Relaxed structures: Cmcm VB(010) on Fm-3m Cu(110)

6 cells of VB(010) on 6 of Cu(110), with [100] along [1-1-1]; the film is strained by +2.0% and −1.4% in the plane and −0.1% along its normal. The learned potential PET-MAD placed the film on the substrate, for up to three pairs of terminations. DFT then relaxed up to 6 Å on each side of the interface, with the rest of the substrate held and the rest of the film rigid, and the same atoms of each slab alone.

The interface (36 B, 60 Cu and 36 V atoms), relaxed in r2SCAN+rVV10:
132
Lattice="5.0479 3.5694 0 -5.0479 7.1388 0 0 0 36" pbc="T T F"
Cu -1.258 1.783 6.504
Cu 1.266 1.783 6.504
Cu -3.782 5.352 6.504
Cu -1.258 5.352 6.504
Cu 1.266 5.352 6.504
Cu -1.258 8.921 6.504
Cu -2.52 3.568 7.639
Cu 0.004 3.568 7.639
Cu 2.528 3.568 7.639
Cu -5.044 7.137 7.639
Cu -2.52 7.137 7.639
Cu 0.004 7.137 7.639
Cu -1.257 1.785 8.936
Cu 1.267 1.785 8.936
Cu -3.781 5.354 8.936
Cu -1.257 5.354 8.936
Cu 1.267 5.354 8.936
Cu -1.257 8.924 8.936
Cu 0.001 0 10.171
Cu -2.523 3.569 10.171
Cu 0.001 3.569 10.171
Cu 2.525 3.569 10.171
Cu -2.523 7.139 10.171
Cu 0.001 7.139 10.171
Cu -1.262 1.785 11.41
Cu 1.262 1.785 11.41
Cu -3.786 5.354 11.41
Cu -1.262 5.354 11.41
Cu 1.262 5.354 11.41
Cu -1.262 8.924 11.41
Cu -0.007 3.575 12.586
Cu 2.531 3.594 12.632
Cu -5.027 7.149 12.652
Cu -2.528 7.146 12.745
Cu -0.014 7.132 12.679
Cu 2.538 7.115 12.677
Cu 1.234 1.797 13.842
Cu -1.333 5.345 13.888
Cu 1.279 5.417 13.926
Cu -1.165 9.006 13.873
Cu 1.255 8.836 13.985
Cu 3.78 5.293 14.053
Cu -0.01 3.617 14.934
Cu 2.356 3.523 15.061
Cu -2.484 3.652 15.232
Cu -0.188 6.887 15.23
Cu -4.766 7.14 15.155
Cu -2.366 8.198 15.647
Cu -2.612 5.992 16.171
Cu 0.631 1.969 16.544
Cu 1.528 5.592 16.502
Cu -0.052 8.76 16.584
Cu 3.63 3.744 16.899
Cu -0.807 4.511 16.857
Cu -1.375 2.335 17.837
Cu -0.417 6.619 17.776
Cu -4.296 7.037 17.817
Cu 1.968 7.914 17.805
Cu 1.331 3.8 17.908
Cu -2.19 8.704 17.907
V 0.807 1.886 19.39
V 3.411 3.683 19.374
V -0.834 4.315 19.355
V 1.653 6.014 19.36
V -2.474 6.6 19.362
V -0.003 8.498 19.36
B -1.269 2.199 20.026
B 1.268 3.965 20.036
B -2.95 4.555 20.01
B -0.4 6.376 20.018
B -4.599 6.96 20.021
B -2.106 8.732 20.036
B -0.416 1.003 21.021
B 2.109 2.784 21.014
B -2.108 3.38 20.997
B 0.423 5.167 21.015
B -3.771 5.762 21.004
B -1.25 7.549 21.007
V 0.001 3.081 21.677
V 2.527 4.872 21.68
V -1.677 5.463 21.679
V 0.848 7.252 21.675
V -3.353 7.843 21.677
V -0.83 9.628 21.683
V -0.413 1.004 23.334
V 2.11 2.787 23.334
V -2.098 3.383 23.331
V 0.428 5.168 23.333
V -3.778 5.761 23.331
V -1.254 7.547 23.333
B 0.007 3.085 23.998
B 2.531 4.87 23.998
B -1.676 5.465 23.998
B 0.848 7.249 23.998
B -3.358 7.844 23.998
B -0.834 9.629 23.998
B 0.848 1.895 25.009
B 3.372 3.68 25.009
B -0.834 4.275 25.009
B 1.69 6.059 25.009
B -2.517 6.654 25.009
B 0.007 8.439 25.009
V -1.256 2.193 25.664
V 1.268 3.977 25.664
V -2.938 4.572 25.664
V -0.414 6.357 25.664
V -4.621 6.952 25.664
V -2.097 8.736 25.664
V 0.849 1.895 27.311
V 3.373 3.679 27.311
V -0.834 4.274 27.311
V 1.69 6.059 27.311
V -2.517 6.654 27.311
V 0.008 8.439 27.311
B -1.254 2.192 27.978
B 1.27 3.977 27.978
B -2.937 4.572 27.978
B -0.413 6.356 27.978
B -4.619 6.951 27.978
B -2.095 8.736 27.978
B -0.413 1 28.989
B 2.111 2.785 28.989
B -2.096 3.38 28.989
B 0.428 5.165 28.989
B -3.778 5.76 28.989
B -1.255 7.544 28.989
V 0.007 3.084 29.547
V 2.531 4.869 29.547
V -1.675 5.464 29.547
V 0.849 7.248 29.547
V -3.358 7.843 29.547
V -0.834 9.628 29.547

The strained slab of Cmcm VB(010) alone (36 B and 36 V atoms), relaxed in r2SCAN+rVV10:
72
Lattice="5.0479 3.5694 0 -5.0479 7.1388 0 0 0 24" pbc="T T F"
V 0.858 1.905 6.925
V 3.382 3.69 6.925
V -0.824 4.285 6.925
V 1.7 6.07 6.925
V -2.507 6.665 6.925
V 0.017 8.449 6.925
B -1.245 2.203 7.489
B 1.279 3.988 7.489
B -2.928 4.582 7.489
B -0.404 6.367 7.489
B -4.61 6.962 7.489
B -2.086 8.747 7.489
B -0.404 1.013 8.519
B 2.12 2.798 8.519
B -2.086 3.393 8.519
B 0.438 5.177 8.519
B -3.769 5.772 8.519
B -1.245 7.557 8.519
V 0.017 3.095 9.166
V 2.541 4.88 9.166
V -1.666 5.475 9.166
V 0.858 7.26 9.166
V -3.348 7.854 9.166
V -0.824 9.639 9.166
V -0.404 1.013 10.836
V 2.12 2.798 10.836
V -2.086 3.393 10.836
V 0.438 5.178 10.836
V -3.769 5.772 10.836
V -1.245 7.557 10.836
B 0.017 3.095 11.497
B 2.541 4.88 11.497
B -1.666 5.475 11.497
B 0.858 7.26 11.497
B -3.348 7.854 11.497
B -0.824 9.639 11.497
B 0.858 1.905 12.508
B 3.382 3.69 12.508
B -0.824 4.285 12.508
B 1.7 6.07 12.508
B -2.507 6.665 12.508
B 0.017 8.449 12.508
V -1.246 2.203 13.163
V 1.278 3.988 13.163
V -2.928 4.583 13.163
V -0.404 6.367 13.163
V -4.611 6.962 13.163
V -2.087 8.747 13.163
V 0.859 1.905 14.81
V 3.383 3.69 14.81
V -0.824 4.285 14.81
V 1.7 6.069 14.81
V -2.506 6.664 14.81
V 0.018 8.449 14.81
B -1.244 2.202 15.477
B 1.28 3.987 15.477
B -2.927 4.582 15.477
B -0.403 6.367 15.477
B -4.609 6.962 15.477
B -2.085 8.746 15.477
B -0.403 1.011 16.488
B 2.121 2.795 16.488
B -2.086 3.39 16.488
B 0.438 5.175 16.488
B -3.768 5.77 16.488
B -1.244 7.555 16.488
V 0.018 3.094 17.045
V 2.541 4.879 17.045
V -1.665 5.474 17.045
V 0.859 7.259 17.045
V -3.348 7.854 17.045
V -0.824 9.638 17.045

The interface (36 B, 60 Cu and 36 V atoms), relaxed in r2SCAN+rVV10:
132
Lattice="5.0479 3.5694 0 -5.0479 7.1388 0 0 0 38.4" pbc="T T F"
Cu -1.258 1.783 7.565
Cu 1.266 1.783 7.565
Cu -3.782 5.352 7.565
Cu -1.258 5.352 7.565
Cu 1.266 5.352 7.565
Cu -1.258 8.921 7.565
Cu -2.52 3.568 8.7
Cu 0.004 3.568 8.7
Cu 2.528 3.568 8.7
Cu -5.044 7.137 8.7
Cu -2.52 7.137 8.7
Cu 0.004 7.137 8.7
Cu -1.257 1.785 9.998
Cu 1.267 1.785 9.998
Cu -3.781 5.354 9.998
Cu -1.257 5.354 9.998
Cu 1.267 5.354 9.998
Cu -1.257 8.924 9.998
Cu 0.001 0 11.233
Cu -2.523 3.569 11.233
Cu 0.001 3.569 11.233
Cu 2.525 3.569 11.233
Cu -2.523 7.139 11.233
Cu 0.001 7.139 11.233
Cu -1.262 1.785 12.471
Cu 1.262 1.785 12.471
Cu -3.786 5.354 12.471
Cu -1.262 5.354 12.471
Cu 1.262 5.354 12.471
Cu -1.262 8.924 12.471
Cu -0.003 0.019 13.717
Cu 0 3.568 13.749
Cu 2.514 3.583 13.738
Cu -2.524 7.14 13.702
Cu 0.002 7.121 13.717
Cu 2.532 7.126 13.738
Cu -1.263 8.93 14.913
Cu 1.261 8.921 14.914
Cu 1.246 1.788 14.999
Cu -1.247 5.351 14.992
Cu 1.265 5.358 15.024
Cu 3.779 5.352 15.024
Cu -2.525 7.139 16.137
Cu 4.992 3.54 16.211
Cu 0.053 7.175 16.209
Cu -2.477 3.582 16.252
Cu 0.001 3.566 16.285
Cu 2.475 3.561 16.253
Cu -3.688 5.459 17.346
Cu -1.368 8.825 17.344
Cu -1.136 5.489 17.549
Cu 1.135 1.639 17.578
Cu 3.745 5.264 17.631
Cu 1.3 5.451 17.626
Cu 2.361 3.406 18.676
Cu -0.005 3.574 18.692
Cu -2.37 3.746 18.677
Cu -2.509 7.13 18.657
Cu 0.242 7.493 18.696
Cu -0.254 10.355 18.698
B 0.878 2.388 20.176
B -0.887 4.762 20.177
B 3.423 4.167 20.256
B 1.615 6.554 20.258
B -0.004 8.928 20.282
B -2.53 7.145 20.564
V -1.278 2.654 20.787
V 1.269 4.497 20.787
V -2.975 5.085 20.806
V -2.082 9.204 20.803
V -0.486 6.816 20.889
V -4.572 7.474 20.886
V 0.845 2.394 22.457
V 3.366 4.169 22.478
V -0.855 4.758 22.457
V 1.672 6.551 22.479
V -0.005 8.93 22.495
V -2.529 7.145 22.599
B 2.943 2.094 23.132
B -1.267 2.684 23.114
B 1.257 4.468 23.114
B -2.953 5.057 23.133
B 0.412 0.304 23.155
B -0.421 6.847 23.156
B -0.426 1.502 24.16
B 2.097 3.281 24.157
B -2.107 3.87 24.158
B 0.416 5.649 24.161
B -3.802 6.24 24.193
B -1.256 8.05 24.193
V 1.675 1.201 24.839
V 4.198 2.988 24.839
V -0.005 3.575 24.826
V 2.519 5.36 24.824
V -1.684 5.95 24.839
V 0.84 7.733 24.839
V -0.426 1.494 26.471
V 2.098 3.278 26.471
V -2.108 3.873 26.471
V 0.416 5.658 26.471
V -3.791 6.253 26.471
V -1.267 8.038 26.471
B 1.678 1.196 27.137
B 4.202 2.981 27.137
B -0.004 3.575 27.137
B 2.52 5.36 27.137
B -1.687 5.955 27.137
B 0.837 7.74 27.137
B 0.837 2.384 28.17
B 3.361 4.169 28.17
B -0.845 4.764 28.17
B 1.679 6.549 28.17
B -2.528 7.144 28.17
B -0.004 8.928 28.17
V 0.416 0.302 28.783
V 2.94 2.086 28.783
V -1.266 2.681 28.783
V 1.258 4.466 28.783
V -2.949 5.061 28.783
V -0.425 6.846 28.783
V 0.838 2.386 30.546
V 3.362 4.171 30.546
V -0.845 4.766 30.546
V 1.679 6.55 30.546
V -2.528 7.145 30.546
V -0.004 8.93 30.546
B 0.418 0.302 30.888
B 2.942 2.087 30.888
B -1.265 2.682 30.888
B 1.259 4.467 30.888
B -2.947 5.061 30.888
B -0.424 6.846 30.888

The strained slab of Cmcm VB(010) alone (36 B and 36 V atoms), relaxed in r2SCAN+rVV10:
72
Lattice="5.0479 3.5694 0 -5.0479 7.1388 0 0 0 24" pbc="T T F"
B 0.837 2.388 6.691
B 3.361 4.173 6.691
B -0.845 4.768 6.691
B 1.679 6.553 6.691
B -2.528 7.148 6.691
B -0.004 8.932 6.691
V 0.416 0.306 7.116
V 2.94 2.091 7.116
V -1.266 2.686 7.116
V 1.258 4.471 7.116
V -2.949 5.066 7.116
V -0.425 6.85 7.116
V 0.837 2.388 8.863
V 3.36 4.173 8.863
V -0.846 4.768 8.863
V 1.678 6.552 8.863
V -2.529 7.147 8.863
V -0.005 8.932 8.863
B 0.416 0.306 9.474
B 2.94 2.091 9.474
B -1.267 2.686 9.474
B 1.257 4.47 9.474
B -2.949 5.065 9.474
B -0.425 6.85 9.474
B -0.425 1.496 10.518
B 2.099 3.28 10.518
B -2.108 3.875 10.518
B 0.416 5.66 10.518
B -3.791 6.255 10.518
B -1.267 8.04 10.518
V 1.678 1.198 11.183
V 4.202 2.983 11.183
V -0.005 3.578 11.183
V 2.519 5.363 11.183
V -1.688 5.957 11.183
V 0.837 7.742 11.183
V -0.426 1.496 12.82
V 2.098 3.281 12.82
V -2.109 3.876 12.82
V 0.415 5.66 12.82
V -3.791 6.255 12.82
V -1.267 8.04 12.82
B 1.678 1.198 13.486
B 4.202 2.983 13.486
B -0.004 3.578 13.486
B 2.519 5.362 13.486
B -1.687 5.957 13.486
B 0.837 7.742 13.486
B 0.837 2.387 14.518
B 3.361 4.171 14.518
B -0.846 4.766 14.518
B 1.678 6.551 14.518
B -2.528 7.146 14.518
B -0.004 8.931 14.518
V 0.416 0.304 15.132
V 2.94 2.089 15.132
V -1.267 2.684 15.132
V 1.258 4.468 15.132
V -2.949 5.063 15.132
V -0.425 6.848 15.132
V 0.837 2.388 16.895
V 3.361 4.173 16.895
V -0.845 4.768 16.895
V 1.679 6.553 16.895
V -2.528 7.147 16.895
V -0.004 8.932 16.895
B 0.418 0.305 17.237
B 2.942 2.089 17.237
B -1.265 2.684 17.237
B 1.259 4.469 17.237
B -2.948 5.064 17.237
B -0.424 6.848 17.237
